Relaxed structures: P-43m Cu3TaS4(100) on Fd-3m MgAl2O4(100)

2 cells of Cu3TaS4(100) on 2 of MgAl2O4(100), with [011] along [001]; the film is strained by +4.6% and +4.6% in the plane and −1.4% along its normal. The learned potential PET-MAD placed the film on the substrate, for up to three pairs of terminations. DFT then relaxed up to 6 Å on each side of the interface, with the rest of the substrate held and the rest of the film rigid, and the same atoms of each slab alone.

The interface (36 Al, 24 Cu, 18 Mg, 72 O, 32 S and 8 Ta atoms), relaxed in r2SCAN+rVV10:
190
Lattice="5.7005 5.7005 0 -5.7005 5.7005 0 0 0 53.76" pbc="T T F"
O 1.285 3.203 7.247
O 1.285 8.903 7.247
O -1.613 4.568 7.795
O 4.088 4.568 7.795
Al -0.041 3.941 7.88
Al -0.041 9.642 7.88
Mg -2.949 3.095 8.418
Mg 2.751 3.095 8.418
O -0.086 1.124 9.491
Al -1.517 5.614 9.53
Al 4.183 5.614 9.53
O -0.086 6.825 9.491
O 0.094 4.374 9.621
O -2.915 6.973 9.597
O 2.785 6.973 9.597
O 0.094 10.075 9.621
O -2.986 4.439 9.866
O 2.715 4.439 9.866
Al -4.354 5.754 9.855
Al 1.347 5.754 9.855
Mg 0.008 2.702 10.661
Mg 0.008 8.403 10.661
O -1.615 5.713 11.54
O 4.086 5.713 11.54
Al -2.866 4.282 11.704
Al 2.835 4.283 11.704
O -4.141 5.779 11.659
O 1.56 5.779 11.659
Al -2.831 7.149 11.683
Al 2.87 7.149 11.683
O -1.575 2.849 11.784
O 1.573 2.844 11.806
O -1.575 8.55 11.784
O 1.573 8.545 11.806
Mg -0.061 5.698 12.706
Mg 5.639 5.698 12.706
O -2.85 4.122 13.597
O 2.85 4.122 13.597
O -2.85 7.279 13.597
O 2.85 7.279 13.597
Al -1.425 2.85 13.706
Al 1.425 2.85 13.706
Al -1.425 8.551 13.706
Al 1.425 8.551 13.706
O 0 1.578 13.814
O 0 4.122 13.814
O 0 7.279 13.814
O 0 9.823 13.814
Mg -2.85 5.7 14.713
Mg 2.85 5.7 14.713
O -1.272 2.85 15.613
O 1.272 2.85 15.613
O -1.272 8.551 15.613
O 1.272 8.551 15.613
Al 0 1.425 15.721
Al 0 4.275 15.721
Al 0 7.126 15.721
Al 0 9.976 15.721
O -4.429 5.7 15.829
O -1.272 5.701 15.829
O 1.272 5.7 15.829
O 4.429 5.7 15.829
Mg -2.85 2.85 16.729
Mg 2.85 2.85 16.729
O 0 1.272 17.628
O 0 4.429 17.628
O 0 6.972 17.628
O 0 10.129 17.628
Al -4.275 5.7 17.737
Al -1.425 5.7 17.737
Al 1.425 5.7 17.737
Al 4.275 5.7 17.737
O -2.85 4.429 17.845
O 2.85 4.429 17.845
O -2.85 6.972 17.845
O 2.85 6.972 17.845
Mg 0 2.85 18.744
Mg 0 8.551 18.744
O -4.122 5.7 19.644
O -1.578 5.7 19.644
O 1.578 5.701 19.644
O 4.122 5.7 19.644
Al -2.85 4.275 19.752
Al 2.85 4.275 19.752
Al -2.85 7.126 19.752
Al 2.85 7.126 19.752
O -1.578 2.85 19.86
O 1.578 2.85 19.86
O -1.578 8.551 19.86
O 1.578 8.551 19.86
Mg -0.005 5.679 20.764
Mg -0.01 11.352 20.772
O -2.851 4.12 21.671
O 2.857 4.112 21.663
O -2.837 7.265 21.66
O 2.842 7.287 21.667
O 0.037 1.587 21.803
Al 1.453 2.838 21.759
Al -1.425 2.85 21.76
O 0.023 7.295 21.839
Al -1.424 8.558 21.772
Al 1.433 8.57 21.793
O 0.041 4.096 21.892
O 0.018 9.789 21.931
Mg -2.893 5.683 22.797
Mg 2.864 5.69 22.775
Al -0.026 1.374 23.634
O -1.274 2.791 23.683
O 1.307 2.77 23.686
O -1.201 5.693 23.699
O 4.508 5.729 23.679
Al -0.019 7.093 23.654
Al 0.039 4.232 23.794
O -1.308 8.482 23.752
O 1.236 8.525 23.802
Al -0.134 9.979 23.939
O 1.304 5.792 23.95
O -4.435 5.735 24.052
Mg 2.879 8.129 24.906
Mg -2.859 8.175 24.96
Cu -1.781 4.888 25.462
O 0.095 4.405 25.599
Al 1.462 5.488 25.81
O -0.194 10.318 25.835
Al -4.344 5.566 25.893
O 2.927 6.498 25.98
O -2.846 6.559 26.127
S 0.063 1.748 26.663
S 2.632 3.832 26.938
S -0.027 7.272 26.86
S -3.103 3.889 26.983
Ta 4.279 5.604 27.215
Ta -1.711 5.864 27.789
Cu -1.405 2.626 28.22
Cu -1.418 8.595 28.291
Cu -4.796 6.423 28.522
Cu 0.91 6.19 28.568
S 2.996 6.713 29.069
S -0.101 10.218 29.091
S -0.358 4.431 29.164
S -2.852 7.147 29.381
Cu 4.239 5.577 30.595
Cu -1.59 5.68 30.562
S -0.144 1.278 31.972
S -2.865 4.301 31.973
S 2.836 4.301 31.973
S -0.145 6.979 31.972
Cu -1.506 2.793 33.258
Cu -4.357 5.633 33.285
Ta -1.506 5.642 33.269
Cu 1.344 5.633 33.285
Ta 4.194 5.642 33.269
Cu -1.506 8.494 33.258
S -0.17 4.277 34.567
S -2.847 6.997 34.569
S 2.854 6.997 34.569
S -0.17 9.978 34.567
Cu -1.507 5.637 35.954
Cu 4.194 5.637 35.954
S -0.144 1.278 37.343
S -2.865 4.301 37.344
S 2.836 4.301 37.344
S -0.145 6.979 37.343
Cu -1.506 2.793 38.629
Ta -1.506 5.642 38.64
Ta 4.194 5.642 38.64
Cu -1.506 8.494 38.629
Cu -4.357 5.633 38.656
Cu 1.344 5.633 38.656
S -0.17 4.277 39.938
S -2.847 6.997 39.94
S 2.854 6.997 39.94
S -0.17 9.978 39.938
Cu 4.185 5.629 41.288
Cu -1.511 5.633 41.37
S -0.164 1.281 42.657
S 2.841 4.289 42.664
S -2.839 4.31 42.777
S -0.184 6.963 42.776
Ta 4.188 5.639 43.947
Cu -1.418 2.789 43.962
Cu 1.339 5.542 43.974
Cu -4.364 5.728 43.973
Cu -1.6 8.491 43.975
Ta -1.513 5.639 44.137
S -0.098 4.217 45.247
S -2.934 7.058 45.248
S 2.833 6.987 45.287
S -0.161 9.983 45.283
Cu 4.174 5.622 46.453

The strained slab of P-43m Cu3TaS4(100) alone (24 Cu, 32 S and 8 Ta atoms), relaxed in r2SCAN+rVV10:
64
Lattice="5.7005 5.7005 0 -5.7005 5.7005 0 0 0 34.56" pbc="T T F"
Cu -1.56 5.628 6.765
S -2.911 4.279 7.938
S -0.21 6.979 7.936
S -0.149 1.339 7.976
S 2.729 4.22 7.976
Ta 4.14 5.63 9.114
Cu -1.476 2.772 9.265
Cu 1.299 5.543 9.268
Ta -1.56 5.63 9.285
Cu -4.418 5.713 9.266
Cu -1.647 8.489 9.266
S 2.806 6.964 10.471
S -0.227 9.995 10.471
S -0.209 4.276 10.567
S -2.912 6.983 10.568
Cu -1.56 5.63 11.934
Cu 4.141 5.63 11.862
S -0.2 1.267 13.298
S -2.92 4.291 13.299
S 2.781 4.291 13.299
S -0.199 6.968 13.298
Cu -1.562 2.783 14.584
Cu -4.412 5.623 14.611
Ta -1.561 5.631 14.595
Cu 1.289 5.623 14.611
Ta 4.139 5.631 14.595
Cu -1.562 8.483 14.584
S -0.225 4.267 15.893
S -2.902 6.986 15.895
S 2.799 6.986 15.895
S -0.225 9.967 15.893
Cu -1.562 5.627 17.28
Cu 4.139 5.627 17.28
S -0.2 1.267 18.669
S -2.92 4.291 18.67
S 2.781 4.291 18.67
S -0.199 6.968 18.669
Cu -1.562 2.783 19.955
Cu -4.412 5.623 19.982
Ta -1.561 5.631 19.966
Cu 1.289 5.623 19.982
Ta 4.139 5.631 19.966
Cu -1.562 8.483 19.955
S -0.225 4.267 21.264
S -2.902 6.986 21.266
S 2.799 6.986 21.266
S -0.225 9.967 21.264
Cu 4.13 5.619 22.614
Cu -1.566 5.622 22.697
S -0.219 1.27 23.984
S 2.786 4.278 23.99
S -2.894 4.3 24.103
S -0.239 6.952 24.102
Cu -1.473 2.779 25.288
Cu 1.284 5.532 25.3
Ta 4.133 5.629 25.273
Cu -4.42 5.718 25.299
Cu -1.655 8.48 25.301
Ta -1.568 5.629 25.463
S -0.153 4.207 26.573
S -2.99 7.047 26.574
S 2.778 6.976 26.613
S -0.216 9.972 26.609
Cu 4.119 5.611 27.779
